Relaxed structures from a DFT study of these cases:
- (2,4-dimethylpentadienyl)(ethylcyclopentadienyl)ruthenium adsorbed on a full inhibitor layer of acetylacetone (enol) (bound by Hacac → C5H7O2* + ½ H2; 2.5 per nm²) on bare Ru(0001)
- the reaction Ru(EtCp)(dmpd) → C14H19Ru* + H* (by C-H scission; Ru(EtCp)(dmpd) = (2,4-dimethylpentadienyl)(ethylcyclopentadienyl)ruthenium) at a full inhibitor layer of acetylacetone (enol) (bound by Hacac → C5H7O2* + ½ H2; 2.5 per nm²) on bare Ru(0001)
- the reaction [C5H6O2]H* + Ru(EtCp)(dmpd) → [C5H6O2]Ru(EtCp)* + Hdmpd (Ru(EtCp)(dmpd) = (2,4-dimethylpentadienyl)(ethylcyclopentadienyl)ruthenium) at a full inhibitor layer of acetylacetone (enol) (bound by Hacac → C5H7O2* + ½ H2; 2.5 per nm²) on bare Ru(0001)
- (2,4-dimethylpentadienyl)(ethylcyclopentadienyl)ruthenium adsorbed on a full inhibitor layer of acetylacetone (enol) (bound by Hacac → C5H7O2* + ½ H2; 2.5 per nm²), less one molecule per cell, on bare Ru(0001)
- the reaction Ru(EtCp)(dmpd) → C14H19Ru* + H* (by C-H scission; Ru(EtCp)(dmpd) = (2,4-dimethylpentadienyl)(ethylcyclopentadienyl)ruthenium) at a full inhibitor layer of acetylacetone (enol) (bound by Hacac → C5H7O2* + ½ H2; 2.5 per nm²), less one molecule per cell, on bare Ru(0001)
- the reaction [C5H6O2]H* + Ru(EtCp)(dmpd) → [C5H6O2]Ru(EtCp)* + Hdmpd (Ru(EtCp)(dmpd) = (2,4-dimethylpentadienyl)(ethylcyclopentadienyl)ruthenium) at a full inhibitor layer of acetylacetone (enol) (bound by Hacac → C5H7O2* + ½ H2; 2.5 per nm²), less one molecule per cell, on bare Ru(0001)

They can include metastable forms and reference structures, such as a clean host or a free molecule. Learned potentials proposed many of the starting structures, and made any amorphous part.

A slab (C29H41O6Ru101), relaxed in r2SCAN+rVV10 with the first 50 atoms held:
177
Lattice="13.485 0 0 -6.7425 11.6784 0 0 0 27.5" pbc="T T F"
Ru 0 1.557 6
Ru 2.697 1.557 6
Ru 5.394 1.557 6
Ru 8.091 1.557 6
Ru 10.788 1.557 6
Ru -1.349 3.893 6
Ru 1.348 3.893 6
Ru 4.045 3.893 6
Ru 6.742 3.893 6
Ru 9.439 3.893 6
Ru -2.697 6.229 6
Ru 0 6.229 6
Ru 2.697 6.229 6
Ru 5.394 6.229 6
Ru 8.091 6.229 6
Ru -4.046 8.564 6
Ru -1.349 8.564 6
Ru 1.348 8.564 6
Ru 4.045 8.564 6
Ru 6.742 8.564 6
Ru -5.394 10.9 6
Ru -2.697 10.9 6
Ru 0 10.9 6
Ru 2.697 10.9 6
Ru 5.394 10.9 6
Ru 1.348 0.779 8.126
Ru 4.045 0.779 8.126
Ru 6.742 0.779 8.126
Ru 9.439 0.779 8.126
Ru 12.136 0.779 8.126
Ru 0 3.114 8.126
Ru 2.697 3.114 8.126
Ru 5.394 3.114 8.126
Ru 8.091 3.114 8.126
Ru 10.788 3.114 8.126
Ru -1.349 5.45 8.126
Ru 1.348 5.45 8.126
Ru 4.045 5.45 8.126
Ru 6.742 5.45 8.126
Ru 9.439 5.45 8.126
Ru -2.697 7.786 8.126
Ru 0 7.786 8.126
Ru 2.697 7.786 8.126
Ru 5.394 7.786 8.126
Ru 8.091 7.786 8.126
Ru -4.046 10.121 8.126
Ru -1.349 10.121 8.126
Ru 1.348 10.121 8.126
Ru 4.045 10.121 8.126
Ru 6.742 10.121 8.126
Ru -1.345 3.894 10.246
Ru 1.354 3.897 10.238
Ru 4.043 3.896 10.244
Ru 2.707 6.22 10.248
Ru 5.396 6.226 10.239
Ru -1.353 8.569 10.248
Ru 1.352 8.571 10.247
Ru -2.704 10.903 10.247
Ru 0.011 10.912 10.241
Ru 2.714 10.905 10.226
Ru 0.003 1.554 10.252
Ru 2.692 1.554 10.25
Ru 5.391 1.562 10.251
Ru 8.099 1.551 10.261
Ru 10.787 1.553 10.252
Ru 6.747 3.893 10.252
Ru 9.438 3.899 10.256
Ru -2.709 6.229 10.252
Ru 0.009 6.218 10.26
Ru 8.091 6.241 10.265
Ru -4.053 8.56 10.258
Ru 4.044 8.558 10.273
Ru 6.745 8.567 10.279
Ru -5.399 10.902 10.253
Ru 5.382 10.904 10.257
Ru 1.33 0.806 12.293
Ru 4.018 0.808 12.286
Ru 6.694 0.777 12.293
Ru 12.165 0.775 12.291
Ru 0.007 3.091 12.281
Ru 2.706 3.079 12.277
Ru 5.372 3.095 12.268
Ru 8.089 3.108 12.32
Ru 10.84 3.107 12.277
Ru -1.333 5.433 12.272
Ru 6.747 5.422 12.283
Ru -2.654 7.782 12.299
Ru -0.011 7.788 12.253
Ru 2.675 7.805 12.305
Ru 5.377 7.775 12.326
Ru -1.354 10.135 12.258
Ru 1.31 10.098 12.315
Ru 4.07 10.131 12.29
Ru -4.034 10.151 12.309
Ru 6.693 10.156 12.31
Ru 4.087 5.374 12.44
Ru 9.479 5.426 12.352
Ru 1.303 5.452 12.368
Ru 8.067 7.825 12.422
Ru 9.499 0.806 12.464
O 6.783 0.63 14.389
C 4.836 5.83 14.426
O 2.586 7.547 14.406
O -2.757 7.737 14.415
C 0.813 10.048 14.45
C 1.058 11.452 14.438
C 9.394 1.725 14.457
O 8.293 2.626 14.505
H 6.899 5.067 14.458
C 3.496 5.351 14.538
C 9.798 5.546 14.515
C 2.346 6.233 14.459
C -3.843 6.967 14.466
O 5.061 7.233 14.513
C 8.201 9.016 14.464
O -4.132 9.807 14.468
H 6.724 10.626 14.542
C 9.135 0.323 14.563
H 7.491 2.008 14.583
H 11.013 3.174 14.633
C 1.017 5.739 14.551
H 4.115 7.605 14.589
C 8.349 7.608 14.576
H -3.368 9.131 14.564
H -0.216 9.768 14.689
H 4.436 1.02 14.801
H 1.256 1.067 14.797
H -2.689 5.252 14.834
H 0.26 6.47 14.83
H 1.561 9.398 14.894
H 3.345 4.36 14.952
H 0.884 4.757 14.993
C 5.953 5.043 15.037
H 9.006 4.972 14.988
H 7.531 7.054 15.014
H 3.159 11.361 14.986
C 10.595 2.296 15.145
H 2.163 2.516 15.094
H 5.67 3.992 15.134
C 7.054 9.73 15.104
H 11.386 1.547 15.194
H 6.207 9.065 15.242
C 1.694 1.673 15.615
C 4.043 0.602 15.722
H -0.142 2.751 15.939
H 6.191 5.444 16.031
H 7.401 10.111 16.073
H 10.318 2.615 16.158
C 2.75 0.854 16.272
H -1.033 10.959 16.435
C 0.573 2.16 16.516
C -2.027 11.351 16.584
H 7.091 1.846 16.933
H 0.026 1.327 16.963
H 0.96 2.782 17.325
H 6.355 3.443 17.372
C 2.632 0.1 17.476
C 6.355 2.374 17.536
H 2.938 4.007 17.559
H 4.724 4.271 17.568
Ru 4.375 1.526 17.663
C -2.902 11.048 17.669
C 3.908 3.635 17.883
H 1.777 0.094 18.136
H 7.388 0.115 18.529
H -2.691 10.377 18.489
C 6.142 1.831 18.84
C 3.907 3.006 19.167
C 7.011 0.717 19.358
H 1.776 3.105 19.415
C 5.018 2.234 19.624
H 7.88 1.129 19.881
H 6.475 0.064 20.048
C 2.673 3.023 20.029
H 4.877 1.706 20.564
H 2.59 2.127 20.648
H 2.691 3.894 20.692

A slab (C29H41O6Ru101), relaxed in r2SCAN+rVV10 with the first 50 atoms held:
177
Lattice="13.485 0 0 -6.7425 11.6784 0 0 0 27.5" pbc="T T F"
Ru 0 1.557 6
Ru 2.697 1.557 6
Ru 5.394 1.557 6
Ru 8.091 1.557 6
Ru 10.788 1.557 6
Ru -1.349 3.893 6
Ru 1.348 3.893 6
Ru 4.045 3.893 6
Ru 6.742 3.893 6
Ru 9.439 3.893 6
Ru -2.697 6.229 6
Ru 0 6.229 6
Ru 2.697 6.229 6
Ru 5.394 6.229 6
Ru 8.091 6.229 6
Ru -4.046 8.564 6
Ru -1.349 8.564 6
Ru 1.348 8.564 6
Ru 4.045 8.564 6
Ru 6.742 8.564 6
Ru -5.394 10.9 6
Ru -2.697 10.9 6
Ru 0 10.9 6
Ru 2.697 10.9 6
Ru 5.394 10.9 6
Ru 1.348 0.779 8.126
Ru 4.045 0.779 8.126
Ru 6.742 0.779 8.126
Ru 9.439 0.779 8.126
Ru 12.136 0.779 8.126
Ru 0 3.114 8.126
Ru 2.697 3.114 8.126
Ru 5.394 3.114 8.126
Ru 8.091 3.114 8.126
Ru 10.788 3.114 8.126
Ru -1.349 5.45 8.126
Ru 1.348 5.45 8.126
Ru 4.045 5.45 8.126
Ru 6.742 5.45 8.126
Ru 9.439 5.45 8.126
Ru -2.697 7.786 8.126
Ru 0 7.786 8.126
Ru 2.697 7.786 8.126
Ru 5.394 7.786 8.126
Ru 8.091 7.786 8.126
Ru -4.046 10.121 8.126
Ru -1.349 10.121 8.126
Ru 1.348 10.121 8.126
Ru 4.045 10.121 8.126
Ru 6.742 10.121 8.126
Ru 1.365 3.899 10.235
Ru 4.042 3.896 10.247
Ru -2.712 6.231 10.247
Ru 2.706 6.224 10.242
Ru 5.398 6.23 10.236
Ru -1.353 8.57 10.246
Ru 1.35 8.575 10.244
Ru -5.4 10.905 10.248
Ru 0.012 10.914 10.238
Ru 2.716 10.905 10.226
Ru 5.384 10.899 10.25
Ru 2.685 1.55 10.251
Ru 8.102 1.549 10.266
Ru 0.011 1.55 10.251
Ru 5.391 1.565 10.251
Ru 10.779 1.551 10.261
Ru -1.347 3.891 10.253
Ru 6.747 3.891 10.257
Ru 9.432 3.897 10.252
Ru 0.01 6.221 10.255
Ru 8.09 6.239 10.254
Ru -4.053 8.554 10.256
Ru 4.046 8.561 10.271
Ru 6.747 8.562 10.279
Ru -2.706 10.908 10.258
Ru -0.011 7.785 12.248
Ru 4.028 0.808 12.294
Ru 6.686 0.782 12.286
Ru 12.139 0.762 12.303
Ru 0.006 3.122 12.284
Ru 2.703 3.098 12.279
Ru 5.387 3.11 12.262
Ru 8.089 3.102 12.33
Ru 10.817 3.115 12.278
Ru -1.333 5.442 12.269
Ru 6.75 5.428 12.276
Ru 9.482 5.418 12.346
Ru -2.655 7.775 12.289
Ru 2.676 7.82 12.297
Ru 5.378 7.783 12.322
Ru -4.033 10.125 12.295
Ru -1.351 10.134 12.26
Ru 1.299 10.104 12.31
Ru 4.065 10.141 12.289
Ru 6.691 10.142 12.298
Ru 1.34 0.808 12.354
Ru 4.083 5.389 12.422
Ru 1.303 5.474 12.358
Ru 8.068 7.828 12.446
Ru 9.484 0.802 12.497
H -1.282 2.346 13.344
O 6.675 0.622 14.385
C 4.813 5.842 14.409
C 2.334 6.312 14.44
O 2.607 7.619 14.405
O -2.728 7.683 14.407
C 8.199 8.905 14.437
O -4.126 9.712 14.449
C 0.647 10.022 14.407
C 0.93 11.422 14.424
C 1.383 0.898 14.504
C 9.321 1.652 14.537
O 8.24 2.582 14.537
H 6.892 5.157 14.466
C 3.46 5.396 14.502
C 9.866 5.474 14.505
C 0.987 5.862 14.517
C -3.801 6.887 14.461
O 5.06 7.238 14.504
H -3.361 9.026 14.527
H 6.593 10.415 14.491
C 9.02 0.256 14.57
H 7.425 1.985 14.59
C 8.381 7.504 14.58
H 4.12 7.631 14.583
H -0.401 9.78 14.621
H -4.965 11.587 14.707
H 4.032 0.723 14.78
H -2.61 5.185 14.796
H 0.256 6.626 14.78
H 0.357 0.957 14.876
H 3.256 4.406 14.885
H 1.356 9.342 14.87
H 10.849 3.105 15.045
H 5.707 3.987 15.008
H 0.811 4.892 14.969
H 9.087 4.881 14.977
C 5.934 5.053 15.012
H 7.585 6.939 15.04
H 3.017 11.265 14.997
H 4.394 2.466 15.135
C 7.03 9.586 15.081
C 3.68 1.658 15.241
C 2.258 1.867 15.208
H 6.245 8.864 15.28
H 11.267 1.429 15.394
C 10.45 2.152 15.39
H 6.124 5.38 16.043
H 7.361 10.05 16.016
H 0.545 2.814 16.064
C 1.634 2.815 16.083
H 10.076 2.286 16.413
H -1.284 10.875 16.529
H 4.361 3.698 16.583
H -3.873 10.297 16.731
H 6.175 1.527 17.07
C 2.244 3.529 17.16
H 7.508 0.373 17.262
Ru 2.914 1.481 17.263
C 3.657 3.493 17.373
C -3.806 10.991 17.555
C -1.203 11.205 17.569
C 6.535 0.678 17.654
H 1.184 5.259 17.84
C 1.335 4.217 18.142
H -0.823 10.347 18.138
C -2.576 11.542 18.061
H 0.356 3.737 18.201
H -5.938 11.286 18.189
H 3.985 3.869 18.34
C -4.891 11.521 18.315
H 6.681 1.009 18.684
C 3.813 0.729 19.137
H 1.78 4.227 19.137
C 2.397 0.723 19.296
H 4.504 1.326 19.714
H 1.84 1.287 20.029

A slab (C29H41O6Ru101), relaxed in r2SCAN+rVV10 with the first 50 atoms held:
177
Lattice="13.485 0 0 -6.7425 11.6784 0 0 0 27.5" pbc="T T F"
Ru 0 1.557 6
Ru 2.697 1.557 6
Ru 5.394 1.557 6
Ru 8.091 1.557 6
Ru 10.788 1.557 6
Ru -1.349 3.893 6
Ru 1.348 3.893 6
Ru 4.045 3.893 6
Ru 6.742 3.893 6
Ru 9.439 3.893 6
Ru -2.697 6.229 6
Ru 0 6.229 6
Ru 2.697 6.229 6
Ru 5.394 6.229 6
Ru 8.091 6.229 6
Ru -4.046 8.564 6
Ru -1.349 8.564 6
Ru 1.348 8.564 6
Ru 4.045 8.564 6
Ru 6.742 8.564 6
Ru -5.394 10.9 6
Ru -2.697 10.9 6
Ru 0 10.9 6
Ru 2.697 10.9 6
Ru 5.394 10.9 6
Ru 1.348 0.779 8.126
Ru 4.045 0.779 8.126
Ru 6.742 0.779 8.126
Ru 9.439 0.779 8.126
Ru 12.136 0.779 8.126
Ru 0 3.114 8.126
Ru 2.697 3.114 8.126
Ru 5.394 3.114 8.126
Ru 8.091 3.114 8.126
Ru 10.788 3.114 8.126
Ru -1.349 5.45 8.126
Ru 1.348 5.45 8.126
Ru 4.045 5.45 8.126
Ru 6.742 5.45 8.126
Ru 9.439 5.45 8.126
Ru -2.697 7.786 8.126
Ru 0 7.786 8.126
Ru 2.697 7.786 8.126
Ru 5.394 7.786 8.126
Ru 8.091 7.786 8.126
Ru -4.046 10.121 8.126
Ru -1.349 10.121 8.126
Ru 1.348 10.121 8.126
Ru 4.045 10.121 8.126
Ru 6.742 10.121 8.126
Ru 2.692 1.573 10.222
Ru 5.397 1.566 10.249
Ru 1.371 3.898 10.239
Ru 4.033 3.894 10.249
Ru -2.71 6.229 10.25
Ru 2.707 6.222 10.244
Ru 5.397 6.228 10.239
Ru -4.053 8.55 10.249
Ru -1.351 8.567 10.248
Ru 1.35 8.575 10.243
Ru -5.404 10.9 10.245
Ru -2.698 10.898 10.245
Ru 0.013 10.912 10.236
Ru 2.716 10.906 10.226
Ru 5.38 10.899 10.246
Ru -0.002 1.554 10.259
Ru 8.103 1.551 10.267
Ru 10.781 1.552 10.26
Ru -1.348 3.89 10.252
Ru 6.751 3.893 10.256
Ru 9.434 3.897 10.258
Ru 0.008 6.218 10.255
Ru 8.089 6.241 10.261
Ru 4.044 8.562 10.268
Ru 6.745 8.567 10.278
Ru -0.009 7.777 12.25
Ru 1.337 0.789 12.303
Ru 4.035 0.791 12.29
Ru 6.69 0.783 12.283
Ru 12.148 0.758 12.31
Ru -0.004 3.118 12.291
Ru 5.398 3.114 12.264
Ru 8.087 3.103 12.33
Ru 10.819 3.117 12.285
Ru -1.332 5.441 12.269
Ru 6.744 5.426 12.28
Ru 9.478 5.428 12.348
Ru -2.653 7.779 12.292
Ru 2.675 7.82 12.294
Ru 5.375 7.78 12.316
Ru -4.033 10.11 12.271
Ru -1.347 10.132 12.258
Ru 1.3 10.105 12.31
Ru 4.065 10.141 12.286
Ru 6.691 10.148 12.3
Ru 2.702 3.026 12.364
Ru 4.073 5.388 12.423
Ru 1.308 5.465 12.351
Ru 8.067 7.828 12.432
Ru 9.482 0.806 12.493
H -1.255 2.319 13.357
C 2.707 1.483 14.021
H 1.795 0.77 14.14
H 3.598 0.75 14.142
O 6.685 0.63 14.386
H 6.912 5.213 14.448
C 4.829 5.892 14.41
C 2.349 6.335 14.442
O 2.606 7.644 14.4
O -2.758 7.737 14.412
C 8.2 9.008 14.425
O -4.118 9.795 14.425
C 0.662 10.034 14.414
C 0.944 11.432 14.428
C 9.323 1.673 14.528
O 8.236 2.596 14.531
C 3.483 5.437 14.518
C 9.806 5.54 14.513
C 1.009 5.86 14.514
C -3.844 6.959 14.465
O 5.068 7.289 14.493
H -3.363 9.092 14.514
H 6.719 10.625 14.465
C 9.03 0.274 14.57
H 7.424 1.994 14.585
C 8.35 7.603 14.58
H 4.124 7.674 14.573
H -0.383 9.79 14.637
H -2.677 5.246 14.824
H 0.265 6.612 14.776
H 3.298 4.447 14.907
H 1.377 9.355 14.87
H 10.845 3.14 15.015
H 5.72 4.041 15.001
H 0.854 4.89 14.975
H 9.019 4.96 14.986
C 5.956 5.103 14.999
H 7.537 7.062 15.041
C 7.05 9.739 15.044
H 3.033 11.289 14.998
H 6.204 9.074 15.192
C 2.735 2.249 15.307
H 0.596 2.28 15.325
H 11.273 1.47 15.377
C 10.452 2.187 15.37
H 4.801 1.833 15.597
C 1.476 2.607 15.879
C 3.979 2.418 16.012
H 6.16 5.433 16.027
H 7.373 10.151 16.006
H -1.49 11.225 16.288
H 10.082 2.332 16.393
H 4.294 3.383 16.38
H -4.036 10.275 16.63
C 1.272 3.148 17.18
H 7.362 0.306 17.293
H -0.747 2.384 17.307
Ru 2.64 1.498 17.389
C -1.403 11.229 17.379
H -0.604 4.14 17.479
H 3.15 4.215 17.54
C -3.97 10.923 17.488
H 6.139 1.557 17.553
C -0.13 3.182 17.722
H -1.102 10.212 17.662
C 6.423 0.533 17.801
C 2.394 3.561 17.96
C -2.756 11.493 17.968
H -6.085 11.1 18.21
C -5.044 11.373 18.308
H -0.123 3.091 18.809
H 6.608 0.485 18.877
H 2.182 3.771 19.005
C 3.666 0.627 19.1
C 2.245 0.554 19.305
H 4.366 1.182 19.704
H 1.697 1.047 20.094

A slab (C15H21O6Ru100), relaxed in r2SCAN+rVV10 with the first 50 atoms held:
142
Lattice="13.485 0 0 -6.7425 11.6784 0 0 0 25" pbc="T T F"
Ru 0 1.557 6
Ru 2.697 1.557 6
Ru 5.394 1.557 6
Ru 8.091 1.557 6
Ru 10.788 1.557 6
Ru -1.349 3.893 6
Ru 1.348 3.893 6
Ru 4.045 3.893 6
Ru 6.742 3.893 6
Ru 9.439 3.893 6
Ru -2.697 6.229 6
Ru 0 6.229 6
Ru 2.697 6.229 6
Ru 5.394 6.229 6
Ru 8.091 6.229 6
Ru -4.046 8.564 6
Ru -1.349 8.564 6
Ru 1.348 8.564 6
Ru 4.045 8.564 6
Ru 6.742 8.564 6
Ru -5.394 10.9 6
Ru -2.697 10.9 6
Ru 0 10.9 6
Ru 2.697 10.9 6
Ru 5.394 10.9 6
Ru 1.348 0.779 8.126
Ru 4.045 0.779 8.126
Ru 6.742 0.779 8.126
Ru 9.439 0.779 8.126
Ru 12.136 0.779 8.126
Ru 0 3.114 8.126
Ru 2.697 3.114 8.126
Ru 5.394 3.114 8.126
Ru 8.091 3.114 8.126
Ru 10.788 3.114 8.126
Ru -1.349 5.45 8.126
Ru 1.348 5.45 8.126
Ru 4.045 5.45 8.126
Ru 6.742 5.45 8.126
Ru 9.439 5.45 8.126
Ru -2.697 7.786 8.126
Ru 0 7.786 8.126
Ru 2.697 7.786 8.126
Ru 5.394 7.786 8.126
Ru 8.091 7.786 8.126
Ru -4.046 10.121 8.126
Ru -1.349 10.121 8.126
Ru 1.348 10.121 8.126
Ru 4.045 10.121 8.126
Ru 6.742 10.121 8.126
Ru 5.39 1.561 10.249
Ru -1.346 3.892 10.248
Ru 1.353 3.898 10.241
Ru 4.045 3.897 10.243
Ru 2.707 6.22 10.245
Ru 5.396 6.227 10.239
Ru -1.354 8.568 10.247
Ru 1.352 8.573 10.247
Ru -2.705 10.906 10.248
Ru 0.013 10.913 10.241
Ru 2.715 10.903 10.226
Ru 0.003 1.554 10.253
Ru 2.692 1.553 10.252
Ru 8.099 1.551 10.261
Ru 10.786 1.554 10.253
Ru 6.749 3.894 10.251
Ru 9.44 3.899 10.256
Ru -2.71 6.229 10.251
Ru 0.008 6.218 10.258
Ru 8.09 6.242 10.262
Ru -4.053 8.56 10.257
Ru 4.045 8.559 10.273
Ru 6.743 8.566 10.28
Ru -5.398 10.9 10.251
Ru 5.381 10.904 10.259
Ru 1.336 0.806 12.291
Ru 4.015 0.811 12.281
Ru 6.69 0.782 12.293
Ru 12.164 0.779 12.291
Ru 0.014 3.081 12.289
Ru 2.705 3.069 12.281
Ru 5.372 3.091 12.267
Ru 8.093 3.109 12.321
Ru 10.839 3.107 12.278
Ru -1.333 5.432 12.272
Ru 6.747 5.425 12.28
Ru -2.656 7.781 12.295
Ru -0.011 7.79 12.252
Ru 2.673 7.805 12.303
Ru 5.375 7.773 12.329
Ru -1.352 10.139 12.262
Ru 1.306 10.102 12.314
Ru 4.066 10.129 12.291
Ru -4.032 10.155 12.312
Ru 6.696 10.156 12.31
Ru 4.086 5.375 12.431
Ru 9.478 5.425 12.352
Ru 1.3 5.456 12.364
Ru 8.067 7.824 12.423
Ru 9.495 0.803 12.464
O 6.761 0.653 14.397
C 4.804 5.807 14.43
C 2.312 6.234 14.444
O 2.566 7.547 14.4
O -2.756 7.721 14.408
C 0.76 10.063 14.437
C 1.026 11.465 14.438
C 9.392 1.713 14.463
O 8.298 2.622 14.511
H 6.866 5.071 14.516
C 3.456 5.342 14.517
C 9.795 5.534 14.515
C 0.98 5.751 14.542
C -3.845 6.953 14.461
O 5.042 7.207 14.526
C 8.21 9.009 14.466
O -4.119 9.796 14.478
H 6.755 10.636 14.514
C 9.114 0.315 14.56
H 7.493 2.006 14.583
H 11.012 3.159 14.641
H 4.101 7.59 14.597
C 8.35 7.601 14.577
H -3.362 9.111 14.555
H -0.275 9.812 14.689
H -2.693 5.237 14.834
H 0.229 6.489 14.818
H 3.282 4.344 14.906
H 1.492 9.399 14.885
H 0.837 4.768 14.979
H 9.001 4.961 14.985
H 7.528 7.049 15.012
H 3.128 11.34 14.982
H 5.633 3.954 15.095
C 5.905 5.011 15.06
C 7.055 9.731 15.08
H 11.39 1.533 15.203
C 10.597 2.279 15.154
H 6.198 9.075 15.195
H 6.095 5.371 16.08
H 7.373 10.108 16.06
H 10.32 2.6 16.165

A slab (C29H41O6Ru101), relaxed in r2SCAN+rVV10 with the first 50 atoms held:
177
Lattice="13.485 0 0 -6.7425 11.6784 0 0 0 27.5" pbc="T T F"
Ru 0 1.557 6
Ru 2.697 1.557 6
Ru 5.394 1.557 6
Ru 8.091 1.557 6
Ru 10.788 1.557 6
Ru -1.349 3.893 6
Ru 1.348 3.893 6
Ru 4.045 3.893 6
Ru 6.742 3.893 6
Ru 9.439 3.893 6
Ru -2.697 6.229 6
Ru 0 6.229 6
Ru 2.697 6.229 6
Ru 5.394 6.229 6
Ru 8.091 6.229 6
Ru -4.046 8.564 6
Ru -1.349 8.564 6
Ru 1.348 8.564 6
Ru 4.045 8.564 6
Ru 6.742 8.564 6
Ru -5.394 10.9 6
Ru -2.697 10.9 6
Ru 0 10.9 6
Ru 2.697 10.9 6
Ru 5.394 10.9 6
Ru 1.348 0.779 8.126
Ru 4.045 0.779 8.126
Ru 6.742 0.779 8.126
Ru 9.439 0.779 8.126
Ru 12.136 0.779 8.126
Ru 0 3.114 8.126
Ru 2.697 3.114 8.126
Ru 5.394 3.114 8.126
Ru 8.091 3.114 8.126
Ru 10.788 3.114 8.126
Ru -1.349 5.45 8.126
Ru 1.348 5.45 8.126
Ru 4.045 5.45 8.126
Ru 6.742 5.45 8.126
Ru 9.439 5.45 8.126
Ru -2.697 7.786 8.126
Ru 0 7.786 8.126
Ru 2.697 7.786 8.126
Ru 5.394 7.786 8.126
Ru 8.091 7.786 8.126
Ru -4.046 10.121 8.126
Ru -1.349 10.121 8.126
Ru 1.348 10.121 8.126
Ru 4.045 10.121 8.126
Ru 6.742 10.121 8.126
Ru -1.344 3.891 10.245
Ru 1.351 3.892 10.238
Ru -2.711 6.231 10.249
Ru 8.088 6.236 10.24
Ru -5.393 10.898 10.247
Ru 0.01 10.909 10.247
Ru 2.707 10.905 10.225
Ru 10.786 1.55 10.253
Ru 0.003 1.553 10.255
Ru 2.696 1.554 10.253
Ru 5.39 1.561 10.257
Ru 8.095 1.552 10.265
Ru 4.047 3.897 10.254
Ru 6.75 3.901 10.256
Ru 9.435 3.895 10.257
Ru 0.006 6.219 10.255
Ru 2.71 6.226 10.251
Ru 5.403 6.227 10.252
Ru -4.053 8.56 10.259
Ru -1.352 8.569 10.25
Ru 1.36 8.567 10.254
Ru 4.04 8.564 10.259
Ru 6.743 8.562 10.255
Ru -2.707 10.904 10.254
Ru 5.38 10.908 10.257
Ru 1.336 0.8 12.297
Ru 4.017 0.806 12.29
Ru 6.691 0.773 12.305
Ru 12.172 0.771 12.293
Ru 0.015 3.084 12.288
Ru 2.7 3.061 12.282
Ru 5.377 3.116 12.283
Ru 8.08 3.119 12.335
Ru 10.838 3.103 12.273
Ru -1.332 5.433 12.271
Ru 1.318 5.445 12.332
Ru 6.736 5.438 12.29
Ru 9.476 5.417 12.341
Ru -2.656 7.78 12.302
Ru -0.009 7.782 12.256
Ru 2.719 7.789 12.329
Ru 5.389 7.786 12.282
Ru -4.046 10.145 12.325
Ru -1.363 10.136 12.267
Ru 1.308 10.095 12.325
Ru 4.071 10.119 12.287
Ru 6.692 10.141 12.288
Ru 4.087 5.414 12.371
Ru 8.036 7.829 12.443
Ru 9.5 0.808 12.465
O 6.79 0.614 14.416
C 2.485 6.225 14.421
O 2.712 7.52 14.384
O -2.788 7.682 14.422
C 8.107 8.856 14.44
C 9.417 1.688 14.462
O 8.316 2.591 14.533
C 9.856 5.458 14.492
C 1.137 5.725 14.485
C -3.843 6.867 14.455
O -4.251 9.709 14.503
C 0.815 10.025 14.466
C 1.062 11.429 14.453
C 9.146 0.288 14.559
H 7.513 1.963 14.589
H 11.059 3.118 14.632
H 3.285 4.245 14.59
C 3.602 5.291 14.569
C 8.32 7.449 14.552
H -3.467 9.065 14.579
H 6.611 10.431 14.605
H -0.21 9.749 14.726
H -2.623 5.186 14.804
H 0.395 6.476 14.758
H 9.073 4.828 14.902
H 1.577 9.373 14.885
H 0.987 4.759 14.96
H 7.517 6.843 14.959
H 3.17 11.314 14.966
C 10.628 2.249 15.148
H 5.202 3.387 15.141
H 6.075 8.809 15.134
C 6.923 9.494 15.1
H 11.412 1.493 15.199
H 6.6 4.449 15.31
C 4.728 5.48 15.435
C 5.583 4.266 15.667
O 4.977 6.556 16.058
H 7.205 9.774 16.124
H 10.356 2.576 16.16
H 2.675 7.298 16.508
H 5.634 4.068 16.741
H 8.125 5.215 16.668
H 7.719 2.899 17.094
H 8.548 7.839 17.066
H 4.223 8.577 17.064
H 1.215 6.736 17.295
H 2.699 4.439 17.385
C 2.198 7.173 17.483
C 7.889 5.751 17.573
C 8.084 7.16 17.763
H 2.08 8.172 17.904
C 4.863 8.703 17.926
Ru 5.96 6.841 17.994
H 5.41 9.641 17.963
C 7.91 2.774 18.16
H 8.974 2.951 18.33
H 7.692 1.735 18.413
C 2.616 4.853 18.397
C 2.99 6.294 18.38
H 1.566 4.727 18.683
C 7.344 5.174 18.741
H 6.003 3.506 18.852
C 7.066 3.722 19.005
H 3.245 4.265 19.067
C 7.647 7.466 19.09
C 3.971 6.765 19.22
C 4.633 8.055 19.166
H 7.702 8.433 19.566
C 7.148 6.254 19.671
H 7.251 3.535 20.068
H 4.248 6.128 20.059
H 5.807 9.453 20.316
C 5.038 8.695 20.463
H 6.764 6.141 20.676
H 4.166 9.193 20.898
H 5.392 7.967 21.196
